Relaxed structures from a DFT study of the reaction P (adatom) + As (top layer) → P (top layer) + As (adatom) (incorporation of an adatom) on clean Si(001)-2×1, with its top layer of As

They can include metastable forms and reference structures, such as a clean host or a free molecule. Learned potentials proposed many of the starting structures, and made any amorphous part.

A slab (As16H32PSi96, net moment 1 μB), relaxed in r2SCAN+rVV10 with the first 64 atoms held:
145
Lattice="15.3748 0 0 0 15.3748 0 0 0 22.5" pbc="T T F"
H 1.922 0.789 6
H 5.766 0.789 6
H 9.609 0.789 6
H 13.453 0.789 6
H 1.922 3.055 6
H 5.766 3.055 6
H 9.609 3.055 6
H 13.453 3.055 6
H 1.922 4.633 6
H 5.766 4.633 6
H 9.609 4.633 6
H 13.453 4.633 6
H 1.922 6.899 6
H 5.766 6.899 6
H 9.609 6.899 6
H 13.453 6.899 6
H 1.922 8.476 6
H 5.766 8.476 6
H 9.609 8.476 6
H 13.453 8.476 6
H 1.922 10.742 6
H 5.766 10.742 6
H 9.609 10.742 6
H 13.453 10.742 6
H 1.922 12.32 6
H 5.766 12.32 6
H 9.609 12.32 6
H 13.453 12.32 6
H 1.922 14.586 6
H 5.766 14.586 6
H 9.609 14.586 6
H 13.453 14.586 6
Si 1.922 1.922 6.968
Si 5.766 1.922 6.968
Si 9.609 1.922 6.968
Si 13.453 1.922 6.968
Si 1.922 5.766 6.968
Si 5.766 5.766 6.968
Si 9.609 5.766 6.968
Si 13.453 5.766 6.968
Si 1.922 9.609 6.968
Si 5.766 9.609 6.968
Si 9.609 9.609 6.968
Si 13.453 9.609 6.968
Si 1.922 13.453 6.968
Si 5.766 13.453 6.968
Si 9.609 13.453 6.968
Si 13.453 13.453 6.968
Si 0 1.922 8.327
Si 3.844 1.922 8.327
Si 7.687 1.922 8.327
Si 11.531 1.922 8.327
Si 0 5.766 8.327
Si 3.844 5.766 8.327
Si 7.687 5.766 8.327
Si 11.531 5.766 8.327
Si 0 9.609 8.327
Si 3.844 9.609 8.327
Si 7.687 9.609 8.327
Si 11.531 9.609 8.327
Si 0 13.453 8.327
Si 3.844 13.453 8.327
Si 7.687 13.453 8.327
Si 11.531 13.453 8.327
Si 3.861 0.005 9.695
Si 7.671 0.004 9.694
Si 3.882 3.845 9.69
Si 7.648 3.843 9.687
Si 11.571 3.844 9.677
Si 15.336 3.845 9.679
Si 3.856 7.683 9.691
Si 7.672 7.683 9.692
Si 11.545 7.691 9.671
Si 15.364 7.691 9.676
Si 3.89 11.53 9.689
Si 7.641 11.532 9.686
Si 11.575 11.532 9.684
Si 15.331 11.531 9.685
Si 11.543 15.37 9.674
Si 15.361 15.37 9.673
Si 9.614 3.837 10.944
Si 1.922 11.53 10.936
Si 9.609 11.536 10.931
Si 9.619 0.048 11.004
Si 1.91 0.05 11.002
Si 1.916 3.844 10.95
Si 1.912 7.632 11.009
Si 9.622 7.632 10.997
Si 5.768 3.847 11.147
Si 13.452 3.845 11.122
Si 5.762 7.724 11.099
Si 13.453 7.756 11.053
Si 5.767 15.349 11.112
Si 13.452 15.304 11.054
Si 5.768 11.531 11.165
Si 13.451 11.529 11.154
Si 1.918 9.602 12.236
Si 9.616 9.604 12.22
Si 1.917 13.459 12.236
Si 9.61 13.458 12.239
Si 1.884 1.994 12.343
Si 9.645 1.992 12.343
Si 9.638 5.685 12.336
Si 13.452 1.822 12.404
Si 1.894 5.686 12.355
Si 13.448 5.867 12.408
Si 5.767 1.875 12.502
Si 5.768 5.832 12.488
Si 5.768 9.6 12.572
Si 13.45 9.606 12.558
Si 13.451 13.45 12.556
Si 5.766 13.458 12.574
Si -0.001 1.924 13.745
Si 11.529 1.922 13.744
Si 0 5.763 13.747
Si 7.782 5.829 13.744
Si 11.517 5.759 13.742
Si 0.162 9.604 13.745
Si 7.875 9.564 13.742
Si 11.358 9.605 13.74
Si 0.162 13.458 13.744
Si 11.367 13.456 13.746
Si 3.744 1.912 13.75
Si 7.788 1.924 13.754
Si 3.764 5.786 13.755
Si 3.669 9.607 13.751
Si 7.861 13.45 13.757
Si 3.667 13.461 13.752
P 8.363 7.684 15.027
As 12.14 3.843 15.144
As 14.755 3.843 15.144
As 10.817 7.669 15.147
As 0.608 0.016 15.166
As 3.179 0.013 15.175
As 8.351 0.013 15.179
As 10.921 0.015 15.166
As 3.649 3.851 15.202
As 7.901 3.882 15.194
As 0.61 7.672 15.166
As 3.179 7.686 15.174
As 0.634 11.531 15.173
As 3.189 11.534 15.177
As 8.341 11.505 15.176
As 10.894 11.526 15.172
As 5.78 3.343 16.292

A slab (As16H32PSi96, net moment 1 μB), relaxed in r2SCAN+rVV10 with the first 64 atoms held:
145
Lattice="15.3748 0 0 0 15.3748 0 0 0 22.5" pbc="T T F"
H 1.922 0.789 6
H 5.766 0.789 6
H 9.609 0.789 6
H 13.453 0.789 6
H 1.922 3.055 6
H 5.766 3.055 6
H 9.609 3.055 6
H 13.453 3.055 6
H 1.922 4.633 6
H 5.766 4.633 6
H 9.609 4.633 6
H 13.453 4.633 6
H 1.922 6.899 6
H 5.766 6.899 6
H 9.609 6.899 6
H 13.453 6.899 6
H 1.922 8.476 6
H 5.766 8.476 6
H 9.609 8.476 6
H 13.453 8.476 6
H 1.922 10.742 6
H 5.766 10.742 6
H 9.609 10.742 6
H 13.453 10.742 6
H 1.922 12.32 6
H 5.766 12.32 6
H 9.609 12.32 6
H 13.453 12.32 6
H 1.922 14.586 6
H 5.766 14.586 6
H 9.609 14.586 6
H 13.453 14.586 6
Si 1.922 1.922 6.968
Si 5.766 1.922 6.968
Si 9.609 1.922 6.968
Si 13.453 1.922 6.968
Si 1.922 5.766 6.968
Si 5.766 5.766 6.968
Si 9.609 5.766 6.968
Si 13.453 5.766 6.968
Si 1.922 9.609 6.968
Si 5.766 9.609 6.968
Si 9.609 9.609 6.968
Si 13.453 9.609 6.968
Si 1.922 13.453 6.968
Si 5.766 13.453 6.968
Si 9.609 13.453 6.968
Si 13.453 13.453 6.968
Si 0 1.922 8.327
Si 3.844 1.922 8.327
Si 7.687 1.922 8.327
Si 11.531 1.922 8.327
Si 0 5.766 8.327
Si 3.844 5.766 8.327
Si 7.687 5.766 8.327
Si 11.531 5.766 8.327
Si 0 9.609 8.327
Si 3.844 9.609 8.327
Si 7.687 9.609 8.327
Si 11.531 9.609 8.327
Si 0 13.453 8.327
Si 3.844 13.453 8.327
Si 7.687 13.453 8.327
Si 11.531 13.453 8.327
Si 3.856 0.003 9.677
Si 7.676 0.004 9.675
Si 3.888 3.845 9.686
Si 7.642 3.843 9.683
Si 11.577 3.844 9.686
Si 15.33 3.844 9.688
Si 3.854 7.683 9.669
Si 7.673 7.683 9.67
Si 11.551 7.692 9.69
Si 15.358 7.692 9.694
Si 3.884 11.531 9.68
Si 7.648 11.532 9.677
Si 11.569 11.531 9.688
Si 15.337 11.53 9.69
Si 11.545 15.371 9.695
Si 15.36 15.37 9.695
Si 1.923 3.842 10.936
Si 9.608 3.838 10.931
Si 9.602 11.536 10.946
Si 5.762 7.617 11.046
Si 1.933 7.736 11.002
Si 9.601 7.737 10.992
Si 1.928 11.53 10.95
Si 1.932 15.317 11.009
Si 9.598 15.321 11.01
Si 13.453 0.037 11.106
Si 5.767 0.068 11.057
Si 13.452 7.662 11.11
Si 5.769 11.528 11.123
Si 13.452 11.529 11.145
Si 5.768 3.846 11.155
Si 13.452 3.849 11.164
Si 1.926 1.914 12.236
Si 9.603 1.917 12.238
Si 1.925 5.77 12.237
Si 9.606 5.769 12.22
Si 1.96 9.679 12.342
Si 9.571 9.682 12.327
Si 5.767 9.502 12.403
Si 1.95 13.371 12.355
Si 9.583 13.375 12.354
Si 5.769 13.548 12.407
Si 13.448 9.557 12.506
Si 13.453 13.511 12.486
Si 5.766 1.925 12.556
Si 13.452 1.923 12.572
Si 5.767 5.772 12.555
Si 13.449 5.777 12.576
Si 3.681 1.916 13.745
Si 7.848 1.931 13.748
Si 3.682 5.771 13.745
Si 7.86 5.816 13.735
Si 11.343 5.774 13.748
Si 3.845 9.605 13.745
Si 7.699 9.565 13.735
Si 11.417 9.6 13.75
Si 3.845 13.444 13.748
Si 7.692 13.439 13.75
Si 0.176 1.921 13.751
Si 11.354 1.925 13.752
Si 0.175 5.774 13.754
Si 0.1 9.596 13.753
Si 0.081 13.469 13.755
Si 11.451 13.474 13.754
P 8.307 7.703 15.018
As 4.468 11.521 15.144
As 7.083 11.5 15.14
As 10.866 -0.001 15.172
As 0.656 3.846 15.178
As 3.211 3.844 15.173
As 8.32 3.874 15.171
As 10.872 3.853 15.176
As 0.666 7.698 15.179
As 3.235 7.701 15.168
As 10.759 7.702 15.159
As 0.197 11.536 15.206
As 11.32 11.54 15.201
As 0.664 15.37 15.173
As 3.234 15.357 15.165
As 8.298 15.362 15.167
As 13.445 10.96 16.265

A slab (As16H32PSi96, net moment 1 μB), relaxed in r2SCAN+rVV10 with the first 64 atoms held:
145
Lattice="15.3748 0 0 0 15.3748 0 0 0 22.5" pbc="T T F"
H 1.922 0.789 6
H 5.766 0.789 6
H 9.609 0.789 6
H 13.453 0.789 6
H 1.922 3.055 6
H 5.766 3.055 6
H 9.609 3.055 6
H 13.453 3.055 6
H 1.922 4.633 6
H 5.766 4.633 6
H 9.609 4.633 6
H 13.453 4.633 6
H 1.922 6.899 6
H 5.766 6.899 6
H 9.609 6.899 6
H 13.453 6.899 6
H 1.922 8.476 6
H 5.766 8.476 6
H 9.609 8.476 6
H 13.453 8.476 6
H 1.922 10.742 6
H 5.766 10.742 6
H 9.609 10.742 6
H 13.453 10.742 6
H 1.922 12.32 6
H 5.766 12.32 6
H 9.609 12.32 6
H 13.453 12.32 6
H 1.922 14.586 6
H 5.766 14.586 6
H 9.609 14.586 6
H 13.453 14.586 6
Si 1.922 1.922 6.968
Si 5.766 1.922 6.968
Si 9.609 1.922 6.968
Si 13.453 1.922 6.968
Si 1.922 5.766 6.968
Si 5.766 5.766 6.968
Si 9.609 5.766 6.968
Si 13.453 5.766 6.968
Si 1.922 9.609 6.968
Si 5.766 9.609 6.968
Si 9.609 9.609 6.968
Si 13.453 9.609 6.968
Si 1.922 13.453 6.968
Si 5.766 13.453 6.968
Si 9.609 13.453 6.968
Si 13.453 13.453 6.968
Si 0 1.922 8.327
Si 3.844 1.922 8.327
Si 7.687 1.922 8.327
Si 11.531 1.922 8.327
Si 0 5.766 8.327
Si 3.844 5.766 8.327
Si 7.687 5.766 8.327
Si 11.531 5.766 8.327
Si 0 9.609 8.327
Si 3.844 9.609 8.327
Si 7.687 9.609 8.327
Si 11.531 9.609 8.327
Si 0 13.453 8.327
Si 3.844 13.453 8.327
Si 7.687 13.453 8.327
Si 11.531 13.453 8.327
Si 3.884 0 9.678
Si 7.644 -0.001 9.678
Si 15.336 -0.001 9.682
Si 3.907 3.848 9.691
Si 7.654 3.845 9.688
Si 11.586 3.842 9.681
Si 15.351 3.841 9.68
Si 3.898 7.686 9.696
Si 7.642 7.686 9.692
Si 11.561 7.688 9.7
Si 15.333 7.687 9.686
Si 3.851 11.543 9.659
Si 7.638 11.531 9.681
Si 11.548 11.523 9.697
Si 15.317 11.531 9.682
Si 11.589 15.373 9.672
Si 1.924 0.005 10.933
Si 1.94 3.85 10.936
Si 9.623 3.831 10.934
Si 1.926 7.689 10.936
Si 1.903 11.536 10.932
Si 9.622 15.356 10.903
Si 9.592 7.668 10.968
Si 9.582 11.482 10.97
Si 5.76 0.016 11.138
Si 13.474 3.826 11.138
Si 13.439 11.524 11.15
Si 5.722 11.589 11.088
Si 13.461 15.366 11.147
Si 5.79 3.873 11.172
Si 5.781 7.708 11.18
Si 13.452 7.678 11.155
Si 1.934 1.927 12.23
Si 9.63 1.891 12.206
Si 1.961 5.77 12.237
Si 1.897 9.614 12.228
Si 9.616 13.442 12.208
Si 1.918 13.458 12.228
Si 9.657 5.737 12.259
Si 9.543 9.562 12.316
Si 5.699 9.708 12.492
Si 5.772 1.926 12.557
Si 13.469 1.91 12.562
Si 13.505 5.738 12.551
Si 5.831 5.79 12.632
Si 13.434 9.605 12.57
Si 13.454 13.447 12.564
Si 5.755 13.475 12.551
Si 7.873 1.844 13.706
Si 0.184 1.925 13.745
Si 3.685 1.927 13.745
Si 11.375 1.887 13.731
Si 11.442 5.699 13.743
Si 0.206 5.764 13.744
Si 0.152 9.61 13.749
Si 3.653 9.635 13.731
Si 7.7 9.823 13.747
Si 11.36 13.44 13.732
Si 0.168 13.457 13.745
Si 3.669 13.461 13.741
Si 7.862 13.5 13.71
Si 7.959 5.613 13.842
Si 3.71 5.779 13.761
Si 11.346 9.598 13.764
As 0.648 0.004 15.172
As 3.205 0.005 15.171
As 8.353 3.668 15.177
As 0.662 3.846 15.175
As 3.219 3.848 15.177
As 10.92 3.778 15.179
As 11.108 7.616 15.188
As 0.65 7.69 15.17
As 3.215 7.712 15.17
As 0.633 11.537 15.172
As 3.191 11.542 15.17
As 10.878 11.54 15.178
As 8.321 11.653 15.173
As 8.33 15.359 15.157
As 10.89 15.351 15.166
As 7.06 8.25 15.367
P 8.868 6.89 15.558

A slab (As16H32PSi96, net moment 1 μB), relaxed in r2SCAN+rVV10 with the first 64 atoms held:
145
Lattice="15.3748 0 0 0 15.3748 0 0 0 22.5" pbc="T T F"
H 1.922 0.789 6
H 5.766 0.789 6
H 9.609 0.789 6
H 13.453 0.789 6
H 1.922 3.055 6
H 5.766 3.055 6
H 9.609 3.055 6
H 13.453 3.055 6
H 1.922 4.633 6
H 5.766 4.633 6
H 9.609 4.633 6
H 13.453 4.633 6
H 1.922 6.899 6
H 5.766 6.899 6
H 9.609 6.899 6
H 13.453 6.899 6
H 1.922 8.476 6
H 5.766 8.476 6
H 9.609 8.476 6
H 13.453 8.476 6
H 1.922 10.742 6
H 5.766 10.742 6
H 9.609 10.742 6
H 13.453 10.742 6
H 1.922 12.32 6
H 5.766 12.32 6
H 9.609 12.32 6
H 13.453 12.32 6
H 1.922 14.586 6
H 5.766 14.586 6
H 9.609 14.586 6
H 13.453 14.586 6
Si 1.922 1.922 6.968
Si 5.766 1.922 6.968
Si 9.609 1.922 6.968
Si 13.453 1.922 6.968
Si 1.922 5.766 6.968
Si 5.766 5.766 6.968
Si 9.609 5.766 6.968
Si 13.453 5.766 6.968
Si 1.922 9.609 6.968
Si 5.766 9.609 6.968
Si 9.609 9.609 6.968
Si 13.453 9.609 6.968
Si 1.922 13.453 6.968
Si 5.766 13.453 6.968
Si 9.609 13.453 6.968
Si 13.453 13.453 6.968
Si 0 1.922 8.327
Si 3.844 1.922 8.327
Si 7.687 1.922 8.327
Si 11.531 1.922 8.327
Si 0 5.766 8.327
Si 3.844 5.766 8.327
Si 7.687 5.766 8.327
Si 11.531 5.766 8.327
Si 0 9.609 8.327
Si 3.844 9.609 8.327
Si 7.687 9.609 8.327
Si 11.531 9.609 8.327
Si 0 13.453 8.327
Si 3.844 13.453 8.327
Si 7.687 13.453 8.327
Si 11.531 13.453 8.327
Si 3.886 0 9.685
Si 7.643 0 9.685
Si 11.574 0 9.686
Si 15.331 0 9.685
Si 3.88 3.842 9.68
Si 7.645 3.843 9.682
Si 11.577 3.843 9.683
Si 15.333 3.845 9.687
Si 3.88 7.687 9.681
Si 7.644 7.687 9.682
Si 11.582 7.687 9.682
Si 15.333 7.687 9.687
Si 3.88 11.533 9.68
Si 7.645 11.531 9.682
Si 11.577 11.532 9.684
Si 15.333 11.53 9.687
Si 1.921 0 10.936
Si 9.607 0 10.937
Si 1.922 3.85 10.941
Si 9.612 3.841 10.931
Si 1.922 7.687 10.942
Si 9.614 7.687 10.924
Si 1.922 11.525 10.941
Si 9.612 11.533 10.932
Si 5.759 3.836 11.137
Si 5.76 7.687 11.141
Si 5.76 11.538 11.138
Si 5.766 0 11.153
Si 13.453 0 11.155
Si 13.453 3.848 11.156
Si 13.456 7.687 11.159
Si 13.454 11.527 11.156
Si 1.921 1.923 12.231
Si 9.609 1.923 12.234
Si 1.928 5.77 12.246
Si 9.641 5.766 12.221
Si 1.927 9.605 12.246
Si 9.641 9.607 12.222
Si 1.921 13.452 12.231
Si 9.609 13.451 12.234
Si 5.739 5.757 12.542
Si 5.738 9.618 12.543
Si 5.761 1.924 12.567
Si 13.454 1.924 12.57
Si 13.457 5.766 12.58
Si 13.457 9.609 12.579
Si 5.761 13.451 12.568
Si 13.454 13.451 12.57
Si 0.172 1.925 13.749
Si 3.671 1.924 13.747
Si 7.854 1.929 13.745
Si 11.36 1.926 13.747
Si 7.836 5.723 13.673
Si 7.836 9.655 13.674
Si 7.854 13.447 13.746
Si 11.361 13.449 13.747
Si 0.172 13.45 13.748
Si 3.671 13.451 13.747
Si 0.174 5.776 13.758
Si 3.682 5.772 13.764
Si 11.368 5.789 13.771
Si 0.173 9.599 13.757
Si 3.681 9.603 13.764
Si 11.368 9.585 13.771
P 8.189 7.686 14.856
As 0.645 0 15.173
As 3.201 0 15.173
As 8.33 0.001 15.175
As 10.886 0 15.172
As 0.646 3.846 15.177
As 3.205 3.842 15.18
As 8.326 3.867 15.176
As 10.884 3.85 15.175
As 0.643 7.687 15.186
As 3.244 7.687 15.204
As 10.832 7.688 15.188
As 0.646 11.53 15.177
As 3.204 11.532 15.18
As 8.328 11.51 15.176
As 10.885 11.525 15.175
As 6.715 7.638 16.489

A slab (As16H32PSi96, net moment 1 μB), relaxed in r2SCAN+rVV10 with the first 64 atoms held:
145
Lattice="15.3748 0 0 0 15.3748 0 0 0 22.5" pbc="T T F"
H 1.922 0.789 6
H 5.766 0.789 6
H 9.609 0.789 6
H 13.453 0.789 6
H 1.922 3.055 6
H 5.766 3.055 6
H 9.609 3.055 6
H 13.453 3.055 6
H 1.922 4.633 6
H 5.766 4.633 6
H 9.609 4.633 6
H 13.453 4.633 6
H 1.922 6.899 6
H 5.766 6.899 6
H 9.609 6.899 6
H 13.453 6.899 6
H 1.922 8.476 6
H 5.766 8.476 6
H 9.609 8.476 6
H 13.453 8.476 6
H 1.922 10.742 6
H 5.766 10.742 6
H 9.609 10.742 6
H 13.453 10.742 6
H 1.922 12.32 6
H 5.766 12.32 6
H 9.609 12.32 6
H 13.453 12.32 6
H 1.922 14.586 6
H 5.766 14.586 6
H 9.609 14.586 6
H 13.453 14.586 6
Si 1.922 1.922 6.968
Si 5.766 1.922 6.968
Si 9.609 1.922 6.968
Si 13.453 1.922 6.968
Si 1.922 5.766 6.968
Si 5.766 5.766 6.968
Si 9.609 5.766 6.968
Si 13.453 5.766 6.968
Si 1.922 9.609 6.968
Si 5.766 9.609 6.968
Si 9.609 9.609 6.968
Si 13.453 9.609 6.968
Si 1.922 13.453 6.968
Si 5.766 13.453 6.968
Si 9.609 13.453 6.968
Si 13.453 13.453 6.968
Si 0 1.922 8.327
Si 3.844 1.922 8.327
Si 7.687 1.922 8.327
Si 11.531 1.922 8.327
Si 0 5.766 8.327
Si 3.844 5.766 8.327
Si 7.687 5.766 8.327
Si 11.531 5.766 8.327
Si 0 9.609 8.327
Si 3.844 9.609 8.327
Si 7.687 9.609 8.327
Si 11.531 9.609 8.327
Si 0 13.453 8.327
Si 3.844 13.453 8.327
Si 7.687 13.453 8.327
Si 11.531 13.453 8.327
Si 3.886 0 9.685
Si 7.643 0 9.685
Si 11.573 0 9.686
Si 15.331 0 9.684
Si 3.88 3.842 9.68
Si 7.645 3.843 9.683
Si 11.577 3.843 9.683
Si 15.332 3.845 9.687
Si 3.88 7.687 9.681
Si 7.644 7.687 9.682
Si 11.582 7.687 9.682
Si 15.333 7.687 9.687
Si 3.88 11.533 9.68
Si 7.645 11.531 9.683
Si 11.578 11.532 9.683
Si 15.333 11.53 9.687
Si 1.921 0 10.936
Si 9.607 0 10.937
Si 1.922 3.85 10.941
Si 9.612 3.842 10.932
Si 1.922 7.687 10.942
Si 9.613 7.687 10.924
Si 1.922 11.525 10.941
Si 9.612 11.533 10.932
Si 5.759 3.837 11.138
Si 5.76 7.687 11.141
Si 5.76 11.538 11.138
Si 5.766 0 11.154
Si 13.453 0 11.154
Si 13.453 3.848 11.156
Si 13.455 7.687 11.159
Si 13.453 11.527 11.156
Si 1.921 1.923 12.231
Si 9.608 1.924 12.234
Si 1.927 5.77 12.246
Si 9.638 5.767 12.222
Si 1.927 9.605 12.246
Si 9.638 9.607 12.222
Si 1.921 13.452 12.231
Si 9.608 13.451 12.234
Si 5.738 5.758 12.544
Si 5.738 9.617 12.543
Si 5.761 1.924 12.568
Si 13.454 1.924 12.57
Si 13.456 5.766 12.58
Si 13.456 9.609 12.58
Si 5.761 13.451 12.568
Si 13.454 13.451 12.57
Si 0.172 1.925 13.748
Si 3.671 1.923 13.747
Si 7.854 1.929 13.746
Si 11.36 1.926 13.747
Si 7.835 5.723 13.676
Si 7.835 9.652 13.676
Si 7.854 13.446 13.746
Si 11.36 13.448 13.747
Si 0.172 13.45 13.748
Si 3.671 13.451 13.747
Si 0.173 5.776 13.757
Si 3.681 5.771 13.765
Si 11.367 5.791 13.77
Si 0.173 9.599 13.757
Si 3.681 9.603 13.765
Si 11.367 9.583 13.77
P 8.186 7.687 14.861
As 0.644 0 15.173
As 3.201 0 15.173
As 8.331 0 15.175
As 10.886 0 15.172
As 0.645 3.846 15.177
As 3.203 3.842 15.18
As 8.328 3.866 15.177
As 10.886 3.851 15.174
As 0.643 7.687 15.185
As 3.241 7.687 15.204
As 10.831 7.687 15.188
As 0.645 11.529 15.176
As 3.203 11.533 15.18
As 8.328 11.509 15.177
As 10.886 11.524 15.174
As 6.719 7.687 16.5

A slab (As16H32PSi96, net moment 1 μB), relaxed in r2SCAN+rVV10 with the first 64 atoms held:
145
Lattice="15.3748 0 0 0 15.3748 0 0 0 22.5" pbc="T T F"
H 1.922 0.789 6
H 5.766 0.789 6
H 9.609 0.789 6
H 13.453 0.789 6
H 1.922 3.055 6
H 5.766 3.055 6
H 9.609 3.055 6
H 13.453 3.055 6
H 1.922 4.633 6
H 5.766 4.633 6
H 9.609 4.633 6
H 13.453 4.633 6
H 1.922 6.899 6
H 5.766 6.899 6
H 9.609 6.899 6
H 13.453 6.899 6
H 1.922 8.476 6
H 5.766 8.476 6
H 9.609 8.476 6
H 13.453 8.476 6
H 1.922 10.742 6
H 5.766 10.742 6
H 9.609 10.742 6
H 13.453 10.742 6
H 1.922 12.32 6
H 5.766 12.32 6
H 9.609 12.32 6
H 13.453 12.32 6
H 1.922 14.586 6
H 5.766 14.586 6
H 9.609 14.586 6
H 13.453 14.586 6
Si 1.922 1.922 6.968
Si 5.766 1.922 6.968
Si 9.609 1.922 6.968
Si 13.453 1.922 6.968
Si 1.922 5.766 6.968
Si 5.766 5.766 6.968
Si 9.609 5.766 6.968
Si 13.453 5.766 6.968
Si 1.922 9.609 6.968
Si 5.766 9.609 6.968
Si 9.609 9.609 6.968
Si 13.453 9.609 6.968
Si 1.922 13.453 6.968
Si 5.766 13.453 6.968
Si 9.609 13.453 6.968
Si 13.453 13.453 6.968
Si 0 1.922 8.327
Si 3.844 1.922 8.327
Si 7.687 1.922 8.327
Si 11.531 1.922 8.327
Si 0 5.766 8.327
Si 3.844 5.766 8.327
Si 7.687 5.766 8.327
Si 11.531 5.766 8.327
Si 0 9.609 8.327
Si 3.844 9.609 8.327
Si 7.687 9.609 8.327
Si 11.531 9.609 8.327
Si 0 13.453 8.327
Si 3.844 13.453 8.327
Si 7.687 13.453 8.327
Si 11.531 13.453 8.327
Si 7.658 0.005 9.694
Si 11.559 0.005 9.695
Si 3.886 3.845 9.683
Si 7.642 3.843 9.686
Si 11.576 3.843 9.686
Si 15.333 3.844 9.682
Si 3.878 7.691 9.672
Si 7.657 7.684 9.69
Si 11.565 7.684 9.688
Si 15.338 7.691 9.675
Si 3.889 11.53 9.686
Si 7.643 11.531 9.684
Si 11.575 11.532 9.684
Si 15.33 11.53 9.685
Si 3.88 15.37 9.674
Si 15.339 15.37 9.673
Si 1.922 3.844 10.933
Si 9.608 3.838 10.938
Si 1.922 7.688 10.933
Si 1.922 11.53 10.933
Si 9.608 11.539 10.933
Si 1.922 15.373 10.932
Si 9.607 0.04 10.99
Si 9.614 7.655 10.97
Si 13.458 3.845 11.15
Si 5.753 7.701 11.123
Si 13.462 7.701 11.128
Si 5.756 15.358 11.128
Si 13.463 15.356 11.125
Si 5.762 3.847 11.152
Si 5.769 11.527 11.158
Si 13.451 11.529 11.156
Si 1.922 1.921 12.228
Si 1.922 5.766 12.23
Si 1.922 9.609 12.229
Si 9.612 9.609 12.22
Si 1.921 13.452 12.228
Si 9.606 13.46 12.241
Si 9.607 1.977 12.318
Si 9.611 5.718 12.284
Si 5.735 1.894 12.53
Si 13.484 1.891 12.527
Si 5.745 5.801 12.536
Si 13.472 5.795 12.538
Si 5.766 9.598 12.568
Si 13.452 9.604 12.569
Si 5.763 13.452 12.568
Si 13.453 13.453 12.567
Si 0.173 1.919 13.74
Si 3.67 1.919 13.74
Si 0.17 5.768 13.74
Si 3.673 5.769 13.741
Si 7.803 5.823 13.742
Si 11.417 5.774 13.748
Si 0.171 9.607 13.744
Si 3.672 9.605 13.745
Si 7.868 9.565 13.74
Si 11.352 9.609 13.744
Si 0.171 13.453 13.744
Si 3.671 13.452 13.743
Si 7.773 1.93 13.758
Si 11.445 1.914 13.752
Si 7.853 13.447 13.754
Si 11.361 13.456 13.751
P 8.344 7.685 15.032
As 0.643 0 15.17
As 3.2 0 15.17
As 8.329 0.01 15.182
As 10.886 0.008 15.18
As 0.637 3.843 15.164
As 3.207 3.843 15.165
As 7.547 3.886 15.19
As 11.676 3.85 15.192
As 0.642 7.686 15.171
As 3.198 7.686 15.173
As 10.786 7.682 15.159
As 0.643 11.53 15.17
As 3.201 11.53 15.171
As 8.33 11.504 15.174
As 10.884 11.528 15.175
As 9.607 3.494 16.431
